Relaxed point defects in GaGeSbO6 (P42nm)

Each is one defect in a periodic cell, named by the atoms that it adds and removes. Nearby atoms may have rearranged, and its site needn't be the most stable one. Unless it was free, the lattice is the bulk crystal's, which may come from another functional.

O in place of one Ge atom (Ga10Ge9O61Sb10, charge -4), loosely relaxed in r2SCAN:
90
Lattice="0 4.5373 8.9506 9.0746 -4.5373 0 4.5373 9.0746 0" pbc="T T T"
Ga 8.985 -4.414 0.012
Ga 4.53 -0.034 0
Ga 9.08 0.021 0.001
O 5.895 8.708 1.092
O 12.666 5.43 1.436
Sb 6.842 -2.305 1.492
O 5.44 -0.86 1.524
O 9.915 -0.847 1.509
O 3.725 0.882 1.507
O 8.171 0.871 1.516
Sb 2.208 2.213 1.516
Sb 6.791 2.271 1.487
O 5.414 3.668 1.495
O 9.895 3.683 1.513
O 3.685 5.401 1.522
O 8.179 5.388 1.52
Sb 6.768 6.796 1.498
Sb 11.382 2.319 1.551
O 5.147 7.736 1.982
O 7.687 -1.309 2.987
Ge 4.534 -0.023 2.961
Ge 9.057 -0.015 2.966
O 10.355 1.317 2.969
O 1.394 1.442 3.016
O 5.884 1.357 2.982
O 3.226 3.216 2.956
O 7.71 3.184 2.982
Ge 4.547 4.53 2.963
Ge 9.073 4.559 2.971
O 6.006 5.702 3.032
O 10.362 5.938 2.982
O 7.761 7.688 2.959
O 12.084 3.175 3.054
O 3.69 0.854 4.425
O 8.171 0.881 4.431
Ga 2.254 2.25 4.438
O 5.386 3.624 4.448
O 0.865 3.694 4.434
O 3.663 5.408 4.425
O 8.182 5.442 4.424
O 9.974 8.204 4.419
Ga 6.797 2.273 4.475
Ga 11.313 2.285 4.462
O 9.878 3.682 4.451
O 12.637 5.479 4.534
Ga 6.755 6.831 4.474
Ga 11.373 6.777 4.494
O 5.517 8.145 4.564
Sb 4.533 9.092 5.827
Sb 9.072 0.015 5.967
O 5.922 1.415 6.006
O 10.451 1.437 5.997
O 3.136 3.135 5.988
O 7.648 3.165 6.006
Sb 4.517 4.547 5.962
Sb 9.036 4.598 5.973
O 5.964 5.882 6.04
O 7.747 7.606 6.035
O 3.13 7.65 6.013
O 12.173 7.738 6.047
Sb 9.089 9.046 5.966
O 5.938 10.522 6.012
O 10.393 6.028 6.051
O 8.125 0.956 7.419
Ge 6.78 2.299 7.448
O 5.437 3.636 7.441
O 0.921 3.666 7.44
O 9.998 3.708 7.431
Ge 6.767 6.838 7.448
Ge 2.279 6.869 7.44
O 5.438 8.175 7.44
O 3.605 9.975 7.44
O 8.132 9.95 7.421
Ge 6.791 11.354 7.434
O 3.591 5.433 7.468
O 8.13 5.467 7.489
Ge 11.366 6.801 7.477
O 10.012 8.192 7.489
O 1.321 6.109 8.802
O 3.257 3.006 8.864
O 7.643 3.194 8.865
O 5.912 5.938 8.891
O 10.478 5.969 8.939
O 3.148 7.677 8.926
O 7.668 7.686 8.896
O 12.245 7.683 8.9
Ga 4.515 9.076 8.913
Ga 9.058 9.103 8.944
O 5.926 10.471 8.867
O 10.404 10.529 8.865

O in place of one Ge atom (Ga10Ge9O61Sb10, charge -1, atomic moments summing to 0.9 μB), loosely relaxed in r2SCAN:
90
Lattice="0 4.5373 8.9506 9.0746 -4.5373 0 4.5373 9.0746 0" pbc="T T T"
Ga 9.039 -4.476 0.041
O 5.501 8.138 1.311
Sb 11.352 2.255 1.443
O 12.682 5.41 1.419
Sb 6.842 6.78 1.434
Sb 6.852 -2.311 1.463
O 5.422 -0.886 1.511
O 9.951 -0.82 1.518
O 3.711 0.86 1.495
O 8.229 0.902 1.519
Sb 2.258 2.249 1.523
Sb 6.819 2.284 1.463
O 5.431 3.693 1.504
O 9.987 3.679 1.52
O 8.233 5.38 1.512
O 3.717 5.457 1.512
Ge 4.548 -0.006 2.933
O 5.92 5.878 2.95
O 7.7 -1.317 2.964
Ge 9.061 -0.018 2.961
O 1.435 1.409 2.996
O 5.911 1.364 2.954
O 10.472 1.397 2.976
O 3.236 3.249 2.953
O 7.745 3.196 2.956
Ge 4.557 4.543 2.957
Ge 9.121 4.533 2.959
O 10.41 5.906 2.972
O 7.717 7.705 2.964
O 3.225 7.698 3.08
O 4.514 8.446 3.198
O 3.701 0.888 4.384
O 8.224 0.901 4.406
Ga 2.257 2.271 4.42
Ga 6.82 2.277 4.448
O 0.88 3.709 4.417
O 5.438 3.685 4.409
O 9.968 3.655 4.424
O 3.679 5.431 4.418
O 8.229 5.379 4.407
Ga 6.875 6.724 4.426
O 5.2 8.023 4.366
O 9.947 8.199 4.396
Ga 2.233 6.755 4.543
Ga 11.345 6.814 4.459
O 12.657 5.522 4.567
Sb 4.533 4.539 5.95
O 7.626 7.705 5.936
Sb 9.077 9.091 5.927
Sb 9.061 -0.001 5.972
O 5.951 1.414 5.975
O 10.472 1.393 6.041
O 3.129 3.136 5.966
O 7.683 3.143 5.983
Sb 9.089 4.533 5.974
O 5.943 5.95 5.963
O 10.427 5.975 6.017
O 3.105 7.677 6.031
O 12.156 7.734 6.019
Sb 4.435 9.17 5.963
O 5.955 10.45 5.97
O 8.158 0.941 7.436
Ge 6.808 2.279 7.43
O 0.901 3.607 7.441
O 5.467 3.643 7.417
O 3.636 5.455 7.446
O 8.146 5.478 7.427
Ge 6.791 6.833 7.406
Ge 11.313 6.83 7.436
O 5.41 8.168 7.389
O 9.957 8.167 7.432
O 8.16 9.991 7.406
Ge 6.798 11.34 7.406
O 9.99 3.632 7.465
Ge 2.282 6.811 7.481
O 3.591 10.024 7.506
O 3.196 3.103 8.838
O 5.986 10.405 8.843
O 10.421 10.514 8.843
O 7.648 3.197 8.856
Ga 4.564 4.523 8.933
Ga 9.052 4.54 8.941
O 1.408 5.949 8.887
O 10.44 5.945 8.881
O 5.939 5.957 8.864
O 3.149 7.686 8.921
O 7.676 7.706 8.858
O 12.19 7.694 8.876
Ga 4.547 9.067 8.931
Ga 9.087 9.103 8.912

O in place of one Ge atom (Ga10Ge9O61Sb10, charge -3, atomic moments summing to 0.9 μB), loosely relaxed in r2SCAN:
90
Lattice="0 4.5373 8.9506 9.0746 -4.5373 0 4.5373 9.0746 0" pbc="T T T"
Ga 4.529 0.001 0.004
O 5.757 8.674 1.235
O 12.659 5.452 1.425
Sb 6.823 -2.288 1.487
O 5.401 -0.87 1.526
O 9.908 -0.842 1.501
O 3.702 0.887 1.51
O 8.18 0.883 1.518
Sb 2.25 2.289 1.506
Sb 6.8 2.278 1.49
Sb 11.37 2.296 1.536
O 5.412 3.667 1.5
O 9.905 3.657 1.518
O 3.71 5.415 1.523
O 8.246 5.361 1.519
Sb 6.86 6.704 1.514
O 5.068 7.639 1.847
O 7.675 -1.301 2.98
Ge 4.53 -0.004 2.96
Ge 9.05 -0.012 2.965
O 10.372 1.3 2.972
O 1.416 1.438 2.97
O 5.888 1.357 2.981
O 3.224 3.239 2.97
O 7.712 3.193 2.987
O 12.099 3.163 3.044
Ge 4.556 4.532 2.968
Ge 9.111 4.53 2.989
O 6.026 5.713 3.023
O 10.382 5.92 2.986
O 7.718 7.705 2.954
O 3.679 0.862 4.421
O 8.18 0.887 4.43
Ga 2.236 2.238 4.438
O 5.392 3.63 4.445
O 0.852 3.67 4.425
O 3.691 5.423 4.422
O 8.205 5.445 4.422
O 9.948 8.196 4.414
Ga 6.802 2.274 4.478
Ga 11.332 2.273 4.462
O 9.891 3.661 4.462
O 12.669 5.51 4.541
Ga 6.766 6.825 4.503
Ga 11.373 6.775 4.496
O 5.49 8.116 4.529
Sb 4.535 9.08 5.828
Sb 9.075 0.004 5.96
O 5.92 1.419 6.003
O 10.469 1.409 5.998
O 3.117 3.151 5.994
O 7.629 3.186 6.007
Sb 4.517 4.547 5.964
Sb 9.044 4.588 5.981
O 5.974 5.875 6.046
O 7.728 7.633 6.035
O 3.116 7.663 6.011
O 12.163 7.749 6.045
Sb 9.083 9.061 5.968
O 5.951 10.505 6.013
O 10.418 6 6.052
O 8.131 0.99 7.39
Ge 6.765 2.314 7.448
O 9.976 3.666 7.443
Ge 2.273 6.852 7.437
O 5.44 8.173 7.434
O 3.633 9.991 7.442
O 8.147 9.982 7.44
Ge 6.787 11.359 7.436
O 5.405 3.628 7.456
O 0.901 3.665 7.476
O 3.605 5.452 7.465
O 8.144 5.481 7.486
Ge 6.772 6.84 7.452
Ge 11.38 6.796 7.473
O 10.005 8.175 7.471
O 1.371 6.049 8.837
Ga 8.929 0.199 8.923
O 3.177 3.081 8.9
O 7.625 3.211 8.866
Ga 9.068 4.563 8.948
O 5.922 5.942 8.898
O 10.487 5.952 8.926
O 3.146 7.703 8.906
O 7.667 7.695 8.897
O 12.23 7.702 8.902
Ga 4.526 9.082 8.903
Ga 9.096 9.068 8.931
O 5.949 10.463 8.895
O 10.407 10.52 8.863

O in place of one Ge atom (Ga10Ge9O61Sb10, charge +1, atomic moments summing to 0.8 μB), loosely relaxed in r2SCAN:
90
Lattice="0 4.5373 8.9506 9.0746 -4.5373 0 4.5373 9.0746 0" pbc="T T T"
Sb 11.283 2.219 1.39
O 5.543 8.252 1.375
Sb 6.71 -2.221 1.494
O 5.389 -0.814 1.512
O 9.971 -0.823 1.528
O 3.658 0.87 1.519
O 8.213 0.868 1.52
Sb 2.294 2.291 1.492
Sb 6.795 2.281 1.478
O 5.417 3.71 1.51
O 9.946 3.663 1.506
O 12.611 5.181 1.543
O 8.215 5.386 1.511
O 3.68 5.457 1.513
Sb 6.827 6.805 1.468
O 3.971 8.991 2.687
O 7.738 -1.398 2.941
O 12.244 3.309 2.882
Ge 4.512 0.024 2.967
Ge 9.065 -0.001 2.953
O 5.878 1.372 2.966
O 10.471 1.412 2.975
O 1.342 1.461 3.002
O 3.229 3.23 2.964
O 7.727 3.174 2.969
Ge 9.057 4.52 2.96
Ge 4.554 4.573 2.957
O 5.889 5.926 2.961
O 10.403 5.891 2.963
O 7.766 7.701 2.962
O 3.667 0.876 4.415
O 8.197 0.872 4.387
O 0.89 3.699 4.387
O 5.426 3.698 4.409
O 9.97 3.668 4.405
O 8.191 5.388 4.405
O 3.673 5.462 4.405
O 9.966 8.225 4.39
Ga 11.302 2.235 4.536
Ga 2.303 2.295 4.462
Ga 6.789 2.277 4.459
O 12.591 5.43 4.534
Ga 6.824 6.832 4.463
Ga 11.309 6.831 4.459
O 5.47 8.174 4.474
Sb 9.064 -0.001 5.938
Sb 4.568 9.069 5.91
O 5.949 1.401 5.994
O 10.451 1.402 6.023
O 3.165 3.143 5.986
O 7.693 3.103 5.997
Sb 9.062 4.537 5.956
Sb 4.551 4.555 5.956
O 5.951 5.944 5.998
O 10.428 5.971 5.992
O 7.729 7.639 6.009
O 3.137 7.656 5.996
O 12.202 7.686 5.975
Sb 9.089 9.065 5.954
O 5.957 10.497 5.973
Ge 6.814 2.249 7.437
O 0.944 3.61 7.393
O 9.989 3.626 7.441
O 3.611 5.455 7.447
Ge 6.804 6.816 7.435
Ge 11.359 6.794 7.398
O 5.464 8.169 7.443
O 10.021 8.17 7.446
O 3.626 9.982 7.42
O 8.176 9.982 7.436
Ge 6.829 11.327 7.416
O 8.163 0.881 7.464
O 5.483 3.63 7.451
O 8.125 5.413 7.456
Ge 2.271 6.824 7.452
O 10.441 5.907 8.824
O 3.19 3.122 8.858
O 7.718 3.061 8.927
Ga 0.091 4.461 8.883
Ga 9.05 4.51 8.932
Ga 4.527 4.562 8.923
O 5.924 5.946 8.887
O 1.371 5.973 8.9
O 12.226 7.649 8.864
O 3.152 7.695 8.889
O 7.692 7.664 8.884
Ga 4.556 9.095 8.914
Ga 9.067 9.056 8.926
O 5.962 10.462 8.861
O 10.471 10.461 8.897

Ga in place of one O atom (Ga11Ge10O59Sb10, charge +1), loosely relaxed in r2SCAN:
90
Lattice="0 4.5373 8.9506 9.0746 -4.5373 0 4.5373 9.0746 0" pbc="T T T"
Ga 4.512 4.532 0.014
Sb 6.74 -2.306 1.414
O 12.744 5.499 1.436
Sb 6.868 6.759 1.442
O 5.437 8.115 1.384
O 5.426 -0.867 1.526
O 9.895 -0.744 1.5
O 3.715 0.849 1.507
O 8.137 0.899 1.497
Sb 2.247 2.253 1.506
Sb 6.764 2.308 1.479
Sb 11.33 2.254 1.455
O 5.431 3.739 1.538
O 9.957 3.671 1.522
O 3.683 5.441 1.528
O 8.238 5.374 1.526
Ge 4.536 0.009 2.935
Ge 9.063 0.154 2.896
O 7.793 -1.448 2.958
O 5.878 1.373 2.979
O 10.429 1.387 2.991
O 7.737 3.169 2.973
O 3.265 3.266 2.997
Ge 9.095 4.502 2.972
Ge 4.568 4.6 2.984
O 10.421 5.886 2.968
O 5.889 5.962 2.972
O 3.161 7.679 2.974
O 7.698 7.74 2.957
Ge 4.698 8.633 2.967
Ga 0.169 1.812 3.211
O 0.826 3.512 4.308
O 8.204 0.846 4.388
O 3.62 0.863 4.38
O 5.439 3.714 4.432
O 9.962 3.666 4.428
O 8.227 5.4 4.404
O 3.689 5.457 4.443
O 9.925 8.231 4.39
Ga 6.792 2.289 4.452
Ga 2.541 2.424 4.525
Ga 2.266 6.811 4.502
Ga 6.881 6.778 4.488
Ga 11.18 6.793 4.52
O 12.646 5.532 4.613
O 5.388 8.033 4.585
Sb 9.055 -0.028 5.944
O 5.982 10.501 5.93
O 10.481 1.343 5.966
O 5.912 1.422 5.96
O 7.671 3.121 5.972
Sb 9.06 4.523 5.975
Sb 4.589 4.601 5.982
O 6.014 5.927 6.021
O 3.099 7.703 6.026
O 7.704 7.671 6.005
O 12.144 7.716 5.988
Sb 4.53 9.101 6.012
Sb 9.065 9.089 5.96
O 3.173 3.205 6.062
O 10.407 5.962 6.051
O 8.136 0.919 7.402
Ge 6.793 2.277 7.408
O 0.882 3.582 7.419
O 5.47 3.641 7.447
O 9.965 3.603 7.447
O 3.651 5.493 7.45
Ge 2.261 6.805 7.449
Ge 11.334 6.83 7.45
O 9.984 8.177 7.44
O 8.145 9.992 7.428
Ge 6.795 11.334 7.438
O 8.14 5.448 7.453
Ge 6.817 6.824 7.454
O 5.45 8.172 7.47
O 3.628 10.03 7.491
O 1.397 5.909 8.818
O 10.418 10.465 8.828
Ga 9.057 0.049 8.899
O 3.174 3.123 8.863
O 7.636 3.154 8.859
Ga 4.545 4.544 8.927
Ga 9.031 4.541 8.916
O 10.446 5.947 8.876
O 5.915 5.964 8.89
O 3.116 7.685 8.921
O 7.683 7.69 8.892
O 12.195 7.718 8.892
Ga 9.071 9.051 8.924
O 5.965 10.429 8.868

Ga in place of one O atom (Ga11Ge10O59Sb10, charge +3), loosely relaxed in r2SCAN:
90
Lattice="0 4.5373 8.9506 9.0746 -4.5373 0 4.5373 9.0746 0" pbc="T T T"
O 3.093 3.107 0.017
Sb 11.238 2.227 1.419
Sb 6.822 6.776 1.398
Sb 6.811 -2.31 1.454
O 5.451 -0.866 1.494
O 9.912 -0.826 1.513
O 8.095 0.855 1.508
Sb 6.742 2.303 1.474
O 9.929 3.681 1.494
O 5.44 3.776 1.503
O 8.195 5.372 1.5
O 12.774 5.36 1.54
O 3.639 5.46 1.464
O 5.442 8.23 1.514
O 3.634 0.802 1.551
Sb 2.192 2.217 1.58
O 7.726 -1.391 2.946
Ge 4.535 -0.14 2.908
Ge 9.004 0.031 2.908
O 10.355 1.347 2.945
O 7.723 3.169 2.949
Ge 9.073 4.532 2.945
Ge 4.529 4.716 2.888
O 5.874 5.96 2.94
O 7.75 7.633 2.923
Ge 4.374 8.801 2.891
O 5.726 1.467 3.048
O 3.322 3.259 2.951
O 10.446 5.858 2.962
O 3.064 7.63 2.968
Ga 1.201 1.897 4.108
O 12.941 5.494 4.305
O 5.432 8.221 4.342
O 3.541 0.688 4.37
O 8.164 0.832 4.399
Ga 4.158 2.379 4.362
O 9.917 3.643 4.4
O 0.833 3.686 4.355
O 5.433 3.743 4.428
O 8.179 5.375 4.395
O 3.66 5.467 4.404
Ga 6.841 6.786 4.432
Ga 11.328 6.805 4.433
O 9.963 8.18 4.383
Ga 11.233 2.203 4.475
Ga 6.978 2.287 4.458
O 5.775 1.487 5.874
O 3.256 3.117 5.914
Sb 9.075 4.537 5.948
O 5.894 10.446 5.919
Sb 9.047 -0.01 5.955
O 10.437 1.39 6.013
O 7.677 3.108 6.004
Sb 4.512 4.683 6.01
O 10.49 5.924 5.952
O 5.919 6.011 5.976
O 3.097 7.649 5.971
O 7.678 7.62 5.98
O 12.239 7.611 5.956
Sb 4.521 8.979 5.975
Sb 9.088 8.962 5.966
O 8.064 0.866 7.406
Ge 6.751 2.287 7.421
O 0.944 3.61 7.392
O 9.975 3.629 7.44
O 5.467 3.693 7.434
O 8.118 5.42 7.427
Ge 11.364 6.772 7.411
O 10.032 8.149 7.44
O 3.597 9.934 7.422
O 8.134 9.943 7.385
Ge 6.827 11.329 7.351
O 3.565 5.485 7.487
Ge 2.211 6.822 7.493
Ge 6.813 6.791 7.451
O 5.453 8.138 7.452
O 3.165 3.119 8.824
O 10.413 5.915 8.827
O 5.918 10.477 8.813
Ga 9.058 -0.016 8.898
O 7.683 3.088 8.867
Ga 4.519 4.541 8.944
Ga 9.019 4.517 8.923
O 1.333 5.928 8.902
O 5.881 5.96 8.892
O 12.212 7.646 8.875
O 7.681 7.658 8.877
Ga 4.5 9.05 8.926
Ga 9.049 9.066 8.92
O 10.431 10.473 8.856

Ga in place of one O atom (Ga11Ge10O59Sb10, charge +5), loosely relaxed in r2SCAN:
90
Lattice="0 4.5373 8.9506 9.0746 -4.5373 0 4.5373 9.0746 0" pbc="T T T"
Sb 2.379 2.381 1.332
Sb 11.256 2.217 1.385
Sb 6.881 6.795 1.429
Sb 6.844 -2.304 1.465
O 5.478 -0.835 1.512
O 8.129 0.79 1.501
Sb 6.767 2.272 1.467
O 5.408 3.731 1.5
O 9.951 3.667 1.483
O 8.179 5.333 1.49
O 3.636 5.412 1.46
O 5.509 8.261 1.528
O 9.918 -0.964 1.552
O 3.559 0.834 1.557
O 12.835 5.367 1.569
Ge 4.569 -0.076 2.924
Ge 9.024 0.053 2.922
O 10.364 1.339 2.905
O 3.158 3.234 2.891
Ge 9.052 4.484 2.926
Ge 4.569 4.703 2.876
O 10.409 5.856 2.915
O 5.903 5.952 2.943
O 3.108 7.585 2.927
O 7.819 7.642 2.933
Ge 4.406 8.759 2.894
O 7.815 -1.478 3.044
O 5.755 1.43 2.981
O 7.705 3.144 2.958
O 12.812 5.33 4.342
O 5.488 8.217 4.316
O 3.574 0.688 4.381
O 8.132 0.863 4.387
Ga 11.258 2.203 4.406
Ga 6.837 2.269 4.449
Ga 3.738 2.451 4.42
O 5.281 3.616 4.399
O 9.957 3.651 4.375
O 0.934 3.822 4.389
O 3.649 5.414 4.371
O 8.196 5.355 4.384
Ga 6.904 6.788 4.427
Ga 11.103 6.761 4.409
O 9.986 8.236 4.401
Ga 4.765 11.32 4.77
O 5.812 1.462 5.947
Sb 9.062 4.489 5.928
O 3.158 7.591 5.916
O 12.379 7.557 5.857
O 5.872 10.436 5.946
Sb 9.018 0.177 5.988
O 10.451 1.459 5.972
O 7.672 3.073 5.981
O 3.187 3.188 6.003
Sb 4.537 4.694 6.001
O 10.476 5.919 5.964
O 5.925 6.032 5.953
O 7.727 7.601 5.987
Sb 4.617 8.838 5.991
Sb 9.096 8.993 5.99
Ge 6.727 2.295 7.429
O 10.002 3.622 7.416
O 0.925 3.671 7.373
O 5.479 3.708 7.421
O 8.125 5.372 7.415
Ge 11.389 6.72 7.402
Ge 2.252 6.836 7.394
O 10.101 8.146 7.42
O 3.648 9.915 7.356
O 8.115 9.945 7.405
Ge 6.814 11.36 7.391
O 8.056 0.888 7.481
O 3.582 5.492 7.475
Ge 6.869 6.756 7.454
O 5.557 8.138 7.494
O 3.183 3.139 8.838
O 10.444 5.859 8.816
O 3.197 7.745 8.779
O 5.92 10.545 8.844
O 7.694 3.088 8.873
Ga 0.031 4.508 8.925
Ga 4.546 4.53 8.937
Ga 9.03 4.489 8.909
O 5.896 5.944 8.888
O 1.396 5.974 8.866
O 7.738 7.609 8.884
O 12.255 7.606 8.85
Ga 4.592 9.149 8.906
Ga 9.076 9.058 8.918
O 10.43 10.492 8.883

Ga in place of one O atom (Ga11Ge10O59Sb10, charge +2, atomic moments summing to 0.9 μB), loosely relaxed in r2SCAN:
90
Lattice="0 4.5373 8.9506 9.0746 -4.5373 0 4.5373 9.0746 0" pbc="T T T"
Sb 6.824 -2.322 1.449
Sb 11.268 2.261 1.434
Sb 6.824 6.787 1.391
O 5.463 -0.89 1.494
O 9.902 -0.791 1.493
O 3.689 0.795 1.534
O 8.091 0.868 1.52
Sb 2.198 2.221 1.533
Sb 6.743 2.311 1.479
O 9.925 3.686 1.5
O 5.445 3.781 1.501
O 8.198 5.385 1.498
O 12.759 5.358 1.502
O 3.654 5.48 1.461
O 5.444 8.213 1.48
Ge 4.548 -0.142 2.9
Ge 9.019 0.031 2.901
O 10.378 1.359 2.949
O 3.326 3.307 2.93
Ge 9.071 4.541 2.949
Ge 4.536 4.737 2.89
O 5.901 5.949 2.938
O 7.732 7.653 2.924
Ge 4.454 8.882 2.913
O 7.746 -1.418 2.951
O 5.739 1.465 3.046
O 7.714 3.186 2.956
O 10.435 5.862 2.955
O 3.113 7.67 2.959
Ga 1.068 1.825 4.066
Ga 4.081 2.409 4.341
O 0.83 3.651 4.337
O 3.563 0.684 4.366
O 8.174 0.833 4.388
O 5.429 3.723 4.444
O 9.92 3.655 4.403
O 8.183 5.391 4.4
O 12.787 5.432 4.434
O 3.686 5.486 4.416
Ga 6.834 6.797 4.442
Ga 11.313 6.782 4.445
O 5.38 8.138 4.422
O 9.969 8.17 4.381
Ga 11.262 2.23 4.462
Ga 6.965 2.279 4.459
Sb 9.056 -0.023 5.939
O 5.808 1.463 5.897
O 3.252 3.124 5.92
O 5.88 10.432 5.908
O 10.439 1.375 5.981
O 7.675 3.115 5.998
Sb 9.068 4.539 5.952
Sb 4.525 4.679 6.017
O 10.462 5.939 5.979
O 5.949 5.983 5.992
O 3.076 7.634 5.996
O 7.683 7.627 5.986
O 12.217 7.631 5.965
Sb 4.5 8.967 6.006
Sb 9.096 8.964 5.965
Ge 6.816 11.315 7.334
O 8.08 0.871 7.391
Ge 6.761 2.276 7.418
O 0.943 3.596 7.377
O 9.965 3.629 7.437
O 5.472 3.678 7.437
O 8.126 5.427 7.438
Ge 11.356 6.777 7.423
O 10.022 8.151 7.45
O 3.59 9.94 7.446
O 8.133 9.944 7.377
O 3.574 5.476 7.487
Ge 2.201 6.811 7.47
Ge 6.82 6.795 7.458
O 5.451 8.128 7.472
O 3.169 3.111 8.807
O 1.329 5.916 8.844
O 5.925 10.47 8.808
Ga 9.066 -0.017 8.886
O 7.679 3.095 8.861
Ga 4.535 4.529 8.941
Ga 9.022 4.529 8.925
O 10.42 5.935 8.85
O 5.896 5.954 8.895
O 3.094 7.648 8.937
O 7.683 7.666 8.884
O 12.214 7.662 8.866
Ga 4.499 9.053 8.933
Ga 9.048 9.072 8.921
O 10.435 10.465 8.851

Ga in place of one O atom (Ga11Ge10O59Sb10, charge +4, atomic moments summing to 0.7 μB), loosely relaxed in r2SCAN:
90
Lattice="0 4.5373 8.9506 9.0746 -4.5373 0 4.5373 9.0746 0" pbc="T T T"
Sb 11.266 2.228 1.393
Sb 6.865 6.771 1.416
Sb 6.856 -2.315 1.461
O 5.513 -0.857 1.513
O 9.909 -0.836 1.521
O 3.651 0.808 1.529
O 8.106 0.825 1.498
Sb 2.218 2.239 1.475
Sb 6.761 2.29 1.465
O 9.956 3.676 1.481
O 5.441 3.759 1.497
O 8.193 5.338 1.489
O 3.661 5.457 1.459
O 5.493 8.231 1.512
O 12.824 5.351 1.558
Ge 4.573 -0.079 2.901
Ge 9.03 0.09 2.901
O 10.364 1.381 2.92
O 3.23 3.291 2.87
Ge 9.061 4.489 2.929
Ge 4.555 4.697 2.878
O 10.423 5.856 2.923
O 3.108 7.602 2.939
O 7.807 7.639 2.921
Ge 4.425 8.761 2.889
O 7.854 -1.494 3.046
O 5.777 1.43 2.985
O 7.712 3.158 2.961
O 5.907 5.94 2.951
O 12.794 5.316 4.343
O 5.477 8.21 4.327
O 3.588 0.704 4.369
O 8.138 0.864 4.383
Ga 11.27 2.215 4.438
Ga 6.838 2.272 4.447
Ga 3.716 2.476 4.399
O 5.291 3.62 4.42
O 9.963 3.659 4.384
O 0.956 3.842 4.371
O 3.662 5.438 4.392
O 8.21 5.368 4.388
Ga 6.901 6.791 4.423
Ga 11.12 6.767 4.418
O 9.983 8.232 4.39
Ga 0.261 2.234 4.632
O 12.399 7.537 5.835
O 5.822 1.46 5.944
Sb 9.067 4.493 5.934
O 5.845 10.449 5.92
Sb 9.035 0.152 5.972
O 10.452 1.459 5.992
O 7.673 3.082 5.98
O 3.185 3.182 6.006
Sb 4.541 4.691 6.01
O 10.476 5.927 5.967
O 5.943 6.017 5.957
O 3.15 7.598 5.954
O 7.716 7.618 5.982
Sb 4.599 8.861 5.998
Sb 9.097 9.002 5.975
O 8.044 0.867 7.449
Ge 6.737 2.286 7.424
O 0.92 3.647 7.364
O 10.006 3.636 7.422
O 5.481 3.697 7.429
O 8.132 5.386 7.415
Ge 11.392 6.73 7.401
O 10.101 8.154 7.404
O 3.62 9.895 7.385
O 8.114 9.947 7.392
Ge 6.797 11.345 7.389
O 3.591 5.489 7.484
Ge 2.249 6.833 7.457
Ge 6.865 6.764 7.452
O 5.521 8.121 7.495
O 3.177 3.124 8.833
O 1.34 5.934 8.831
O 10.438 5.898 8.815
O 12.25 7.623 8.844
O 5.908 10.506 8.832
O 7.708 3.077 8.866
Ga 4.551 4.529 8.943
Ga 9.038 4.505 8.912
O 5.912 5.945 8.88
O 7.735 7.627 8.876
O 3.119 7.669 8.914
Ga 4.523 9.072 8.927
Ga 9.077 9.058 8.911
O 10.439 10.481 8.877
Ga 4.561 13.572 8.905

Sb in place of one O atom (Ga10Ge10O59Sb11, charge +1), loosely relaxed in r2SCAN:
90
Lattice="0 4.5373 8.9506 9.0746 -4.5373 0 4.5373 9.0746 0" pbc="T T T"
Sb 6.822 -2.331 1.442
Sb 2.215 2.236 1.412
Sb 11.277 2.27 1.432
O 3.718 5.549 1.441
Sb 6.83 6.832 1.425
O 5.497 -0.895 1.487
O 9.891 -0.747 1.464
O 3.751 0.797 1.524
O 8.083 0.878 1.5
Sb 6.757 2.322 1.472
O 9.917 3.685 1.5
O 5.504 3.822 1.48
O 12.678 5.303 1.451
O 8.19 5.403 1.509
O 5.429 8.227 1.507
O 3.383 3.421 2.775
O 7.775 -1.468 2.941
Ge 4.635 -0.109 2.902
Ge 8.992 0.043 2.877
O 10.38 1.357 2.94
Ge 4.581 4.766 2.877
O 10.414 5.863 2.942
O 7.761 7.704 2.948
Ge 4.394 8.968 2.943
O 5.811 1.436 2.995
O 7.708 3.196 2.972
Ge 9.062 4.54 2.951
O 5.935 5.966 2.977
O 3.127 7.662 2.961
Sb 1.335 1.727 3.958
Ga 3.733 2.516 4.319
O 0.759 3.654 4.317
O 3.768 0.687 4.407
O 8.148 0.841 4.377
Ga 11.26 2.225 4.442
O 9.922 3.659 4.402
O 8.183 5.405 4.398
O 3.698 5.474 4.418
O 10.043 8.15 4.383
Ga 6.877 2.268 4.457
O 5.332 3.621 4.452
O 12.546 5.265 4.543
Ga 11.316 6.731 4.455
Ga 6.858 6.844 4.463
O 5.391 8.147 4.48
Sb 9.013 -0.025 5.937
O 10.424 1.345 5.938
Sb 9.052 4.537 5.946
O 5.891 1.426 5.956
O 7.663 3.122 5.978
O 3.211 3.169 6.009
Sb 4.553 4.665 6.018
O 5.977 5.97 5.988
O 10.392 5.977 6.012
O 3.078 7.566 5.991
O 7.722 7.639 6.004
O 12.211 7.607 5.978
Sb 4.443 8.947 6.029
Sb 9.175 8.963 5.982
O 5.78 10.418 6.074
O 8.086 0.87 7.403
Ge 6.779 2.269 7.417
O 0.92 3.6 7.381
O 9.966 3.624 7.414
O 5.488 3.676 7.442
O 8.113 5.42 7.442
Ge 2.187 6.776 7.41
Ge 11.344 6.763 7.435
O 8.149 9.954 7.372
Ge 6.802 11.311 7.389
O 3.597 5.471 7.482
Ge 6.828 6.805 7.456
O 5.438 8.113 7.478
O 10.039 8.157 7.49
O 3.534 9.903 7.476
O 3.174 3.126 8.831
O 1.32 5.902 8.759
O 10.419 10.482 8.848
O 7.692 3.087 8.854
Ga 4.557 4.53 8.944
Ga 9.018 4.537 8.914
O 10.411 5.94 8.862
O 5.911 5.963 8.886
O 3.104 7.655 8.86
O 7.699 7.676 8.876
O 12.212 7.654 8.855
Ga 4.515 9.067 8.937
Ga 9.036 9.1 8.927
O 5.938 10.485 8.851
Ga 4.535 13.569 8.886
